Relaxed structures from a DFT study of Si on N's site in AlN (P63mc)

They can include metastable forms and reference structures, such as a clean host or a free molecule. Learned potentials proposed many of the starting structures, and made any amorphous part.

A periodic cell (Al150N149Si, charge +1, net moment 2 μB), relaxed in r2SCAN:
300
Lattice="15.5355 0 0 -7.7677 13.4541 0 0 0 14.9367" pbc="T T T"
Al -0.003 1.792 0.001
Al 9.323 1.792 0.001
Al 12.428 1.795 0.001
Al -1.557 4.483 0.002
Al 10.877 4.483 0.002
Al -3.108 7.176 0
Al -0.016 7.175 -0.001
Al 9.336 7.175 -0.001
Al -4.659 9.866 0.001
Al -1.556 9.866 0.001
Al 3.106 12.563 0.002
Al 6.214 12.563 0.002
N 4.66 4.382 1.772
Al 4.66 6.24 1.825
N 3.061 7.204 1.816
N 6.259 7.204 1.816
N 0.001 1.796 1.901
N 3.102 1.773 1.889
N 6.218 1.773 1.889
N 9.319 1.796 1.901
N 12.428 1.797 1.9
N -1.552 4.485 1.902
N 1.564 4.488 1.901
N 7.756 4.488 1.901
N 10.872 4.485 1.902
N -3.108 7.176 1.899
N -0.003 7.176 1.901
N 9.323 7.176 1.901
N -4.66 9.864 1.901
N -1.555 9.864 1.901
N 1.548 9.872 1.895
N 4.66 9.864 1.902
N 7.772 9.872 1.895
N -3.108 12.548 1.898
N -6.213 12.552 1.894
N -0.002 12.552 1.894
N 3.107 12.56 1.902
N 6.213 12.56 1.902
Al 1.548 0.887 2.484
Al 4.66 0.884 2.483
Al 7.772 0.887 2.484
Al 10.875 0.902 2.49
Al 13.98 0.902 2.49
Al 0.002 3.589 2.492
Al 3.106 3.562 2.476
Al 6.214 3.562 2.476
Al 9.318 3.589 2.492
Al 12.428 3.588 2.49
Al -1.558 6.278 2.486
Al 1.551 6.282 2.485
Al 7.769 6.282 2.485
Al 10.878 6.278 2.486
Al -3.108 8.968 2.488
Al -0.003 8.972 2.487
Al 3.101 8.982 2.486
Al 6.219 8.982 2.486
Al 9.323 8.972 2.487
Al -4.662 11.657 2.487
Al -1.553 11.657 2.487
Al 1.551 11.668 2.485
Al 4.66 11.667 2.493
Al 7.769 11.668 2.485
Si 4.66 6.254 4.222
N 1.533 0.874 4.384
N 4.66 0.875 4.392
N 7.787 0.874 4.384
N 10.876 0.908 4.389
N 13.979 0.908 4.389
N 3.059 3.485 4.381
N 6.261 3.485 4.381
N 0.004 3.596 4.393
N 9.316 3.596 4.393
N 12.428 3.591 4.39
N -1.567 6.277 4.387
N 1.519 6.299 4.397
N 7.801 6.299 4.397
N 10.887 6.277 4.387
N -3.108 8.968 4.39
N -0.007 8.977 4.395
N 9.327 8.977 4.395
N 3.054 9.078 4.389
N 6.266 9.078 4.389
N -4.662 11.656 4.39
N -1.553 11.656 4.39
N 1.544 11.694 4.385
N 4.66 11.679 4.393
N 7.776 11.694 4.385
Al 3.077 1.72 4.984
Al 6.243 1.72 4.984
Al -0.003 1.797 4.977
Al 9.323 1.797 4.977
Al 12.428 1.801 4.979
Al -1.555 4.484 4.979
Al 1.564 4.482 4.987
Al 7.756 4.482 4.987
Al 10.875 4.484 4.979
Al -3.108 7.177 4.981
Al -0.048 7.184 4.986
Al 9.368 7.184 4.986
Al -4.652 9.869 4.982
Al -1.563 9.869 4.982
Al 1.509 9.937 4.988
Al 4.66 9.893 4.989
Al 7.811 9.937 4.988
Al -3.108 12.54 4.981
Al -6.212 12.557 4.983
Al -0.004 12.557 4.983
Al 3.105 12.573 4.978
Al 6.215 12.573 4.978
Al 4.66 4.148 5.054
Al 2.867 7.39 5.112
Al 6.453 7.39 5.112
N 0.001 1.796 6.878
N 3.104 1.782 6.886
N 6.216 1.782 6.886
N 9.319 1.796 6.878
N 12.428 1.798 6.879
N 4.66 4.443 6.919
N -1.554 4.488 6.879
N 1.559 4.489 6.889
N 7.761 4.489 6.889
N 10.874 4.488 6.879
N -3.108 7.177 6.88
N -0.006 7.178 6.885
N 9.326 7.178 6.885
N -4.659 9.866 6.881
N -1.556 9.866 6.881
N 1.547 9.878 6.89
N 4.66 9.873 6.894
N 7.773 9.878 6.89
N -6.212 12.556 6.882
N -3.108 12.551 6.88
N -0.004 12.556 6.882
N 3.104 12.563 6.88
N 6.216 12.563 6.88
N 3.071 7.209 6.951
N 6.249 7.209 6.951
Al 4.66 6.279 7.447
Al 1.546 0.892 7.475
Al 4.66 0.885 7.474
Al 7.774 0.892 7.475
Al 10.875 0.903 7.469
Al 13.981 0.903 7.469
Al -0.005 3.587 7.467
Al 3.089 3.568 7.501
Al 6.231 3.568 7.501
Al 9.325 3.587 7.467
Al 12.428 3.59 7.469
Al -1.561 6.278 7.474
Al 1.528 6.272 7.508
Al 7.792 6.272 7.508
Al 10.881 6.278 7.474
Al -3.108 8.97 7.473
Al -0.006 8.975 7.477
Al 3.102 9.01 7.521
Al 6.218 9.01 7.521
Al 9.326 8.975 7.477
Al -4.661 11.658 7.473
Al -1.555 11.658 7.473
Al 1.551 11.674 7.478
Al 4.66 11.677 7.471
Al 7.769 11.674 7.478
N 1.549 0.895 9.371
N 4.66 0.892 9.369
N 7.771 0.895 9.371
N 10.875 0.9 9.368
N 13.981 0.9 9.368
N -0.004 3.587 9.365
N 3.103 3.583 9.391
N 6.217 3.583 9.391
N 9.324 3.587 9.365
N 12.428 3.59 9.368
N -1.556 6.279 9.371
N 1.548 6.278 9.396
N 4.66 6.277 9.363
N 7.772 6.278 9.396
N 10.876 6.279 9.371
N -3.108 8.969 9.371
N -0.002 8.971 9.373
N 3.106 8.98 9.405
N 6.214 8.98 9.405
N 9.322 8.971 9.373
N -4.662 11.659 9.371
N -1.554 11.659 9.371
N 1.554 11.665 9.374
N 4.66 11.669 9.37
N 7.766 11.665 9.374
Al -0.003 1.794 9.959
Al 3.105 1.781 9.96
Al 6.215 1.781 9.96
Al 9.323 1.794 9.959
Al 12.428 1.797 9.959
Al -1.556 4.484 9.96
Al 1.542 4.478 9.964
Al 4.66 4.486 9.966
Al 7.778 4.478 9.964
Al 10.876 4.484 9.96
Al -3.108 7.176 9.962
Al -0.011 7.18 9.966
Al 3.11 7.175 9.968
Al 6.21 7.175 9.968
Al 9.331 7.18 9.966
Al -4.658 9.867 9.962
Al -1.557 9.867 9.962
Al 1.542 9.876 9.969
Al 4.66 9.886 9.975
Al 7.778 9.876 9.969
Al -6.214 12.557 9.962
Al -3.108 12.552 9.961
Al -0.002 12.557 9.962
Al 3.106 12.564 9.962
Al 6.214 12.564 9.962
N -0.002 1.794 11.858
N 3.106 1.781 11.852
N 6.214 1.781 11.852
N 9.322 1.794 11.858
N 12.428 1.795 11.858
N -1.556 4.485 11.859
N 1.543 4.48 11.854
N 4.66 4.488 11.883
N 7.777 4.48 11.854
N 10.875 4.485 11.859
N -3.108 7.176 11.86
N -0.009 7.18 11.859
N 3.112 7.172 11.885
N 6.208 7.172 11.885
N 9.329 7.18 11.859
N -4.659 9.866 11.86
N -1.556 9.866 11.86
N 1.544 9.871 11.861
N 4.66 9.879 11.863
N 7.776 9.871 11.861
N -6.214 12.555 11.858
N -3.108 12.552 11.858
N -0.002 12.555 11.858
N 3.106 12.56 11.86
N 6.214 12.56 11.86
Al 1.549 0.892 12.446
Al 4.66 0.888 12.444
Al 7.771 0.892 12.446
Al 10.875 0.899 12.449
Al 13.98 0.899 12.449
Al 3.088 3.571 12.421
Al 6.232 3.571 12.421
Al 12.428 3.587 12.449
Al -1.559 6.277 12.449
Al 1.535 6.271 12.429
Al 7.785 6.271 12.429
Al 10.879 6.277 12.449
Al -3.108 8.969 12.449
Al 3.103 8.989 12.431
Al 6.217 8.989 12.431
Al -4.661 11.658 12.448
Al -1.555 11.658 12.448
Al 1.552 11.666 12.449
Al 7.768 11.666 12.449
Al -0.009 3.584 12.45
Al 9.329 3.584 12.45
Al 4.66 6.276 12.471
Al -0.006 8.972 12.45
Al 9.326 8.972 12.45
Al 4.66 11.672 12.454
N 1.545 0.89 14.343
N 4.66 0.891 14.342
N 7.775 0.89 14.343
N 10.876 0.899 14.348
N 13.98 0.899 14.348
N -0.006 3.585 14.35
N 3.076 3.56 14.309
N 6.244 3.56 14.309
N 9.326 3.585 14.35
N 12.428 3.588 14.348
N -1.559 6.276 14.348
N 1.527 6.268 14.322
N 7.793 6.268 14.322
N 10.879 6.276 14.348
N -3.108 8.968 14.349
N -0.001 8.968 14.349
N 3.102 8.997 14.324
N 6.218 8.997 14.324
N 9.321 8.968 14.349
N -4.662 11.657 14.347
N -1.554 11.657 14.347
N 1.554 11.666 14.347
N 7.766 11.666 14.347
N 4.66 11.667 14.352
N 4.66 6.271 14.454
Al 4.66 4.375 14.831
Al 3.098 1.772 14.929
Al 6.222 1.772 14.929
Al 1.546 4.477 14.929
Al 7.774 4.477 14.929
Al 3.031 7.219 14.854
Al 6.289 7.219 14.854
Al 1.543 9.88 14.934
Al 4.66 9.878 14.933
Al 7.777 9.88 14.934
Al -6.214 12.554 14.934
Al -3.108 12.551 14.935
Al -0.001 12.554 14.934

A periodic cell (Al150N149Si, net moment 1 μB), relaxed in r2SCAN:
300
Lattice="15.5355 0 0 -7.7677 13.4541 0 0 0 14.9367" pbc="T T T"
Al -0.001 1.794 0.003
Al 3.105 1.793 0.003
Al 12.429 1.793 0.003
Al -1.553 4.484 0.003
Al 1.552 4.483 0.005
Al 0.002 7.176 0.001
Al 3.106 7.173 0.001
Al -1.551 9.866 0
Al 1.555 9.865 0.003
Al 4.662 9.868 0.001
Al -6.214 12.559 0.003
Al 0.001 12.555 0
Al 3.108 12.555 0.001
Al 6.215 12.559 0.005
N 7.768 4.391 1.755
N 6.187 7.191 1.81
N 9.403 7.221 1.755
N -0.002 1.795 1.901
N 3.105 1.795 1.903
N 6.21 1.778 1.888
N 9.325 1.781 1.894
N 12.426 1.797 1.903
N -1.557 4.484 1.903
N 1.553 4.483 1.904
N 4.669 4.488 1.901
N 10.862 4.492 1.898
N -3.094 7.179 1.894
N 0.004 7.177 1.898
N 3.11 7.173 1.901
N -4.649 9.878 1.888
N -1.548 9.867 1.899
N 1.556 9.865 1.902
N 4.664 9.865 1.901
N 7.769 9.857 1.901
N -6.216 12.558 1.903
N -3.104 12.555 1.894
N 0.002 12.551 1.899
N 3.108 12.553 1.898
N 6.215 12.558 1.904
Al 7.82 6.248 2.047
Al 1.55 0.899 2.491
Al 4.657 0.891 2.484
Al 7.766 0.891 2.483
Al 10.876 0.892 2.485
Al 13.98 0.899 2.491
Al -0.003 3.588 2.491
Al 3.111 3.59 2.494
Al 6.222 3.575 2.475
Al 9.306 3.58 2.478
Al 12.418 3.593 2.491
Al -1.549 6.28 2.485
Al 1.555 6.278 2.487
Al 4.675 6.284 2.492
Al 10.873 6.295 2.478
Al -3.103 8.973 2.483
Al 0.003 8.969 2.488
Al 3.11 8.968 2.49
Al 6.217 8.954 2.492
Al 9.336 8.968 2.475
Al -4.658 11.666 2.484
Al -1.553 11.66 2.487
Al 1.555 11.658 2.488
Al 4.662 11.659 2.487
Al 7.768 11.655 2.494
Si 7.771 6.276 4.308
N 1.544 0.902 4.39
N 4.634 0.868 4.384
N 7.764 0.877 4.392
N 10.885 0.881 4.385
N 13.978 0.903 4.391
N 6.142 3.467 4.38
N 9.331 3.517 4.391
N -0.008 3.587 4.391
N 3.1 3.59 4.395
N 12.413 3.596 4.393
N -1.535 6.277 4.385
N 1.529 6.275 4.387
N 4.586 6.292 4.402
N 10.94 6.305 4.391
N -3.092 8.982 4.392
N 0.002 8.97 4.391
N 3.095 8.976 4.397
N 6.165 9.027 4.402
N 9.389 9.092 4.38
N -4.65 11.697 4.384
N -1.553 11.66 4.39
N 1.554 11.658 4.391
N 4.651 11.683 4.387
N 7.762 11.665 4.395
Al 6.176 1.717 4.984
Al 9.338 1.742 4.983
Al -0.006 1.797 4.979
Al 3.1 1.793 4.976
Al 12.424 1.799 4.976
Al -1.56 4.485 4.976
Al 1.545 4.483 4.978
Al 4.662 4.483 4.985
Al 10.85 4.499 4.981
Al -3.054 7.187 4.983
Al -0.002 7.178 4.981
Al 3.048 7.181 4.987
Al -4.614 9.937 4.984
Al -1.542 9.872 4.981
Al 1.546 9.87 4.983
Al 4.626 9.915 4.987
Al 7.769 9.865 4.985
Al 0.001 12.544 4.981
Al -6.217 12.564 4.976
Al -3.105 12.556 4.982
Al 3.104 12.558 4.981
Al 6.211 12.565 4.978
Al 7.705 4.179 5.083
Al 9.554 7.383 5.083
Al 5.967 7.318 5.162
N -0.004 1.796 6.88
N 3.104 1.792 6.879
N 6.204 1.775 6.888
N 9.323 1.779 6.885
N 12.424 1.795 6.878
N -1.557 4.487 6.878
N 1.547 4.486 6.88
N 4.657 4.486 6.894
N 10.865 4.49 6.887
N -3.094 7.181 6.884
N -0.003 7.179 6.881
N 3.086 7.178 6.89
N -4.65 9.884 6.888
N -1.55 9.869 6.881
N 1.549 9.868 6.883
N 4.647 9.883 6.891
N 7.764 9.868 6.893
N -6.215 12.561 6.879
N -3.105 12.556 6.883
N -0.001 12.552 6.881
N 3.102 12.558 6.881
N 6.209 12.562 6.88
N 7.757 4.414 6.954
N 6.136 7.22 7.009
N 9.377 7.219 6.954
Al 7.76 6.283 7.39
Al 1.548 0.9 7.469
Al 4.65 0.889 7.477
Al 7.765 0.888 7.474
Al 10.878 0.892 7.474
Al 13.979 0.901 7.469
Al -0.005 3.588 7.469
Al 3.097 3.584 7.467
Al 6.185 3.562 7.512
Al 9.335 3.566 7.501
Al 12.427 3.588 7.463
Al -1.548 6.278 7.474
Al 1.539 6.277 7.477
Al 4.616 6.268 7.526
Al 10.9 6.277 7.501
Al -3.101 8.976 7.474
Al -0.001 8.971 7.474
Al 3.099 8.974 7.479
Al 6.2 9.013 7.526
Al 9.329 9.007 7.512
Al -4.66 11.673 7.477
Al -1.554 11.66 7.473
Al 1.552 11.66 7.474
Al 4.655 11.673 7.477
Al 7.765 11.67 7.467
N 7.767 6.278 9.336
N 1.549 0.899 9.369
N 4.653 0.894 9.373
N 7.766 0.892 9.37
N 10.877 0.894 9.37
N 13.98 0.899 9.369
N -0.003 3.588 9.369
N 3.096 3.583 9.367
N 6.198 3.578 9.397
N 9.33 3.578 9.39
N 12.433 3.585 9.362
N -1.55 6.277 9.37
N 1.547 6.277 9.375
N 4.639 6.27 9.408
N 10.887 6.275 9.39
N -3.104 8.973 9.37
N 0 8.969 9.373
N 3.104 8.971 9.376
N 6.21 8.992 9.408
N 9.322 8.988 9.397
N -4.662 11.667 9.373
N -1.555 11.661 9.372
N 1.553 11.66 9.373
N 4.658 11.666 9.375
N 7.766 11.671 9.367
Al 7.766 4.489 9.941
Al 6.216 7.174 9.941
Al 9.316 7.174 9.941
Al -0.003 1.795 9.96
Al 3.101 1.793 9.961
Al 6.21 1.781 9.964
Al 9.322 1.783 9.961
Al 12.429 1.794 9.959
Al -1.554 4.484 9.959
Al 1.548 4.483 9.962
Al 4.643 4.475 9.971
Al 10.885 4.479 9.959
Al -3.098 7.18 9.961
Al -0.002 7.176 9.964
Al 3.092 7.18 9.973
Al -4.651 9.876 9.964
Al -1.552 9.868 9.962
Al 1.551 9.868 9.964
Al 4.649 9.877 9.973
Al 7.767 9.886 9.971
Al -6.216 12.563 9.961
Al -3.108 12.557 9.963
Al -0.001 12.554 9.962
Al 3.105 12.558 9.964
Al 6.212 12.563 9.962
N 10.886 4.478 11.845
N -0.002 1.794 11.86
N 3.104 1.793 11.86
N 6.213 1.78 11.854
N 9.322 1.78 11.852
N 12.429 1.793 11.859
N -1.553 4.484 11.859
N 1.551 4.484 11.861
N 4.647 4.478 11.857
N 7.767 4.483 11.852
N -3.095 7.182 11.852
N 0.001 7.176 11.862
N 3.097 7.181 11.864
N 6.215 7.175 11.854
N 9.322 7.176 11.852
N -4.649 9.874 11.854
N -1.55 9.868 11.859
N 1.552 9.867 11.862
N 4.651 9.872 11.864
N 7.767 9.881 11.857
N -6.215 12.56 11.86
N -3.106 12.556 11.859
N 0 12.553 11.859
N 3.106 12.556 11.862
N 6.213 12.56 11.861
Al 4.657 0.894 12.449
Al 7.768 0.891 12.447
Al 10.877 0.894 12.449
Al 6.202 3.577 12.418
Al 9.334 3.577 12.415
Al -1.55 6.278 12.449
Al 4.651 6.274 12.426
Al 7.769 6.278 12.434
Al 10.89 6.273 12.415
Al -3.102 8.972 12.447
Al 6.213 8.979 12.426
Al 9.324 8.985 12.418
Al -4.66 11.665 12.449
Al -1.553 11.66 12.449
Al 1.551 0.898 12.452
Al 13.981 0.898 12.451
Al -0.002 3.587 12.451
Al 3.1 3.584 12.455
Al 12.432 3.585 12.451
Al 1.55 6.277 12.454
Al 0 8.97 12.451
Al 3.103 8.971 12.455
Al 1.553 11.659 12.451
Al 4.66 11.663 12.454
Al 7.767 11.667 12.455
N 4.655 0.893 14.345
N 7.769 0.893 14.344
N 10.88 0.891 14.347
N 6.19 3.568 14.304
N 9.347 3.567 14.301
N 12.432 3.585 14.349
N -1.546 6.277 14.347
N 4.646 6.27 14.32
N 10.905 6.266 14.301
N -3.104 8.97 14.344
N 0.002 8.969 14.349
N 6.214 8.986 14.32
N 9.327 9 14.304
N -4.66 11.667 14.345
N -1.552 11.659 14.347
N 1.555 11.658 14.349
N 1.551 0.898 14.35
N 13.982 0.897 14.35
N -0.001 3.587 14.35
N 3.103 3.586 14.353
N 1.553 6.276 14.351
N 7.775 6.274 14.359
N 3.108 8.968 14.352
N 4.662 11.662 14.351
N 7.767 11.665 14.353
Al 7.769 4.42 14.834
Al 9.378 7.206 14.834
Al 6.21 1.785 14.929
Al 9.326 1.787 14.931
Al 4.661 4.482 14.929
Al 10.875 4.484 14.924
Al -3.099 7.175 14.931
Al 6.182 7.194 14.865
Al -4.655 9.874 14.929
Al 7.77 9.867 14.929
Al -3.106 12.556 14.935

A periodic cell (Al150N149Si, charge -1), relaxed in r2SCAN:
300
Lattice="15.5355 0 0 -7.7677 13.4541 0 0 0 14.9367" pbc="T T T"
Al -0.001 1.794 0.006
Al 3.106 1.795 0.006
Al 12.427 1.795 0.006
Al -1.555 4.485 0.006
Al 1.553 4.485 0.006
Al -0.001 7.176 0.001
Al -1.556 9.866 0.003
Al 1.553 9.866 0.003
Al -6.216 12.557 0.006
Al -3.108 12.557 0.001
Al -0.001 12.558 0.003
Al 3.106 12.557 0.001
Al 6.214 12.557 0.006
N 7.766 4.416 1.77
N 6.154 7.21 1.77
N 9.379 7.21 1.77
N -0.001 1.794 1.903
N 3.106 1.796 1.905
N 6.211 1.785 1.892
N 9.322 1.785 1.891
N 12.427 1.796 1.905
N -1.556 4.484 1.905
N 1.554 4.484 1.905
N 4.669 4.491 1.899
N 10.863 4.491 1.899
N -3.1 7.178 1.892
N -0.001 7.178 1.897
N 3.097 7.178 1.891
N -4.656 9.873 1.892
N -1.552 9.868 1.9
N 1.549 9.868 1.9
N 4.653 9.873 1.891
N 7.766 9.855 1.899
N -6.217 12.557 1.905
N -3.106 12.556 1.897
N -0.001 12.554 1.9
N 3.104 12.556 1.896
N 6.215 12.556 1.904
Al 7.766 6.279 2.164
Al 1.552 0.897 2.494
Al 4.66 0.895 2.488
Al 7.766 0.897 2.487
Al 10.873 0.895 2.487
Al 13.981 0.897 2.494
Al -0.001 3.588 2.494
Al 3.117 3.594 2.497
Al 6.231 3.59 2.491
Al 9.302 3.59 2.491
Al 12.416 3.594 2.497
Al -1.554 6.28 2.488
Al 1.551 6.28 2.488
Al 4.67 6.293 2.491
Al 10.862 6.293 2.491
Al -3.108 8.97 2.487
Al -0.001 8.969 2.489
Al 3.106 8.97 2.487
Al 6.206 8.952 2.491
Al 9.327 8.952 2.491
Al 7.766 11.648 2.497
Al -4.66 11.66 2.488
Al -1.555 11.66 2.489
Al 1.553 11.661 2.489
Al 4.657 11.66 2.487
N 1.549 0.899 4.393
N 4.64 0.87 4.386
N 7.766 0.871 4.395
N 10.893 0.87 4.386
N 13.984 0.899 4.393
N 6.167 3.474 4.391
N 9.366 3.474 4.391
N -0.001 3.584 4.393
N 3.109 3.589 4.397
N 12.424 3.589 4.397
N -1.521 6.275 4.386
N 1.519 6.275 4.386
N 4.538 6.296 4.391
Si 7.766 6.279 4.395
N 10.995 6.296 4.391
N -3.086 8.982 4.395
N -0.001 8.971 4.392
N 3.084 8.982 4.395
N 6.137 9.066 4.391
N 9.396 9.066 4.391
N -4.648 11.691 4.386
N -1.553 11.659 4.392
N 1.551 11.659 4.392
N 4.646 11.691 4.386
N 7.766 11.657 4.397
Al 6.186 1.728 4.987
Al 9.347 1.728 4.987
Al -0.001 1.794 4.979
Al 3.106 1.795 4.976
Al 12.427 1.795 4.976
Al -1.556 4.484 4.976
Al 1.553 4.484 4.976
Al 4.683 4.499 4.978
Al 10.849 4.499 4.978
Al -3.038 7.185 4.987
Al -0.001 7.178 4.983
Al 3.035 7.185 4.987
Al 7.767 9.839 4.978
Al -4.619 9.923 4.987
Al -1.544 9.873 4.984
Al 1.541 9.873 4.984
Al 4.616 9.923 4.987
Al -0.001 12.544 4.984
Al -6.216 12.557 4.976
Al -3.106 12.556 4.983
Al 3.103 12.556 4.983
Al 6.214 12.557 4.976
Al 7.766 4.202 5.092
Al 5.968 7.317 5.092
Al 9.565 7.317 5.092
N -0.001 1.794 6.881
N 3.105 1.791 6.88
N 6.203 1.766 6.891
N 9.33 1.766 6.891
N 12.428 1.791 6.88
N -1.551 4.486 6.88
N 1.549 4.486 6.88
N 4.66 4.485 6.89
N 10.872 4.485 6.89
N -3.079 7.181 6.891
N -0.001 7.18 6.884
N 3.076 7.181 6.891
N -4.642 9.889 6.891
N -1.548 9.87 6.885
N 1.546 9.87 6.885
N 4.64 9.889 6.891
N 7.766 9.865 6.89
N -0.001 12.55 6.885
N -6.213 12.56 6.88
N -3.105 12.555 6.884
N 3.102 12.555 6.884
N 6.211 12.56 6.88
N 7.766 4.376 6.983
N 6.119 7.23 6.983
N 9.414 7.23 6.983
Al 7.766 6.279 7.292
Al 1.551 0.898 7.468
Al 4.651 0.888 7.477
Al 7.766 0.889 7.476
Al 10.881 0.888 7.477
Al 13.982 0.898 7.468
Al -0.001 3.587 7.468
Al 3.103 3.586 7.462
Al 6.19 3.557 7.508
Al 9.343 3.557 7.507
Al 12.43 3.586 7.462
Al -1.543 6.276 7.477
Al 1.54 6.276 7.477
Al 4.621 6.274 7.508
Al 10.912 6.274 7.508
Al -3.101 8.974 7.476
Al -0.001 8.97 7.475
Al 3.099 8.974 7.476
Al 6.197 9.005 7.508
Al 9.336 9.005 7.508
Al -4.658 11.672 7.477
Al -1.554 11.66 7.475
Al 1.551 11.66 7.475
Al 4.655 11.672 7.477
Al 7.766 11.663 7.462
N 7.766 6.279 9.302
N 1.551 0.898 9.37
N 4.653 0.892 9.375
N 7.766 0.891 9.374
N 10.88 0.892 9.375
N 13.982 0.898 9.37
N -0.001 3.586 9.37
N 3.095 3.582 9.365
N 6.192 3.572 9.396
N 9.34 3.572 9.396
N 12.438 3.582 9.365
N -1.547 6.276 9.375
N 1.545 6.276 9.375
N 4.636 6.269 9.396
N 10.897 6.269 9.396
N -3.104 8.972 9.374
N -0.001 8.969 9.375
N 3.101 8.972 9.374
N 6.209 8.995 9.396
N 9.323 8.995 9.396
N -4.661 11.668 9.375
N -1.555 11.66 9.375
N 1.552 11.66 9.375
N 4.658 11.668 9.375
N 7.766 11.672 9.365
Al 7.766 4.495 9.911
Al 6.222 7.17 9.911
Al 9.311 7.171 9.911
Al -0.001 1.794 9.96
Al 3.102 1.793 9.961
Al 6.21 1.783 9.965
Al 9.323 1.783 9.965
Al 12.431 1.793 9.961
Al -1.552 4.482 9.961
Al 1.55 4.482 9.961
Al 4.644 4.476 9.963
Al 10.888 4.476 9.963
Al -3.097 7.179 9.965
Al -0.001 7.175 9.966
Al 3.094 7.179 9.965
Al -4.654 9.875 9.965
Al -1.553 9.868 9.964
Al 1.55 9.868 9.964
Al 4.651 9.875 9.965
Al 7.766 9.884 9.963
Al -6.217 12.561 9.961
Al -3.109 12.557 9.966
Al -0.001 12.555 9.964
Al 3.106 12.557 9.966
Al 6.214 12.561 9.961
N 4.646 4.477 11.85
N 7.766 4.483 11.831
N 10.887 4.477 11.85
N 6.211 7.176 11.831
N 9.321 7.177 11.831
N 7.766 9.882 11.85
N -0.001 1.794 11.861
N 3.103 1.793 11.861
N 6.212 1.78 11.856
N 9.321 1.78 11.856
N 12.429 1.793 11.861
N -1.553 4.483 11.861
N 1.55 4.483 11.861
N -3.096 7.182 11.856
N -0.001 7.177 11.863
N 3.093 7.182 11.856
N -4.651 9.874 11.856
N -1.552 9.868 11.861
N 1.549 9.868 11.861
N 4.648 9.874 11.856
N -6.216 12.56 11.861
N -3.108 12.557 11.863
N -0.001 12.554 11.861
N 3.105 12.557 11.863
N 6.213 12.56 11.861
Al 7.766 0.893 12.449
Al 6.206 3.583 12.413
Al 9.326 3.583 12.413
Al 4.652 6.275 12.413
Al 7.766 6.279 12.412
Al 10.881 6.275 12.413
Al -3.105 8.971 12.449
Al 3.103 8.971 12.449
Al 6.212 8.978 12.413
Al 9.321 8.978 12.413
Al 1.552 0.897 12.453
Al 4.657 0.896 12.452
Al 10.875 0.896 12.452
Al 13.981 0.897 12.453
Al -0.001 3.587 12.453
Al 3.103 3.586 12.454
Al 12.43 3.586 12.454
Al -1.553 6.278 12.452
Al 1.55 6.278 12.452
Al -0.001 8.97 12.452
Al -4.662 11.663 12.452
Al -1.554 11.66 12.452
Al 1.552 11.66 12.452
Al 4.659 11.663 12.452
Al 7.766 11.664 12.454
N 4.655 0.895 14.348
N 7.766 0.895 14.345
N 10.877 0.895 14.348
N 6.195 3.575 14.302
N 9.338 3.575 14.302
N -1.551 6.276 14.348
N 1.548 6.276 14.348
N 4.639 6.269 14.302
N 7.766 6.279 14.321
N 10.894 6.269 14.302
N -3.107 8.971 14.345
N -0.001 8.97 14.349
N 3.104 8.97 14.345
N 6.211 8.992 14.302
N 9.322 8.992 14.302
N -4.662 11.665 14.348
N -1.554 11.66 14.349
N 1.552 11.66 14.349
N 4.659 11.665 14.348
N 1.552 0.897 14.352
N 13.981 0.897 14.352
N -0.001 3.587 14.352
N 3.103 3.586 14.352
N 12.43 3.586 14.352
N 7.766 11.664 14.352
Al 6.211 1.795 14.932
Al 9.322 1.795 14.932
Al 7.766 4.447 14.85
Al 4.664 4.488 14.928
Al 10.869 4.488 14.928
Al -3.108 7.174 14.932
Al 3.106 7.174 14.932
Al 6.18 7.195 14.85
Al 9.353 7.195 14.85
Al -4.664 9.867 14.932
Al 4.661 9.867 14.932
Al 7.766 9.861 14.928
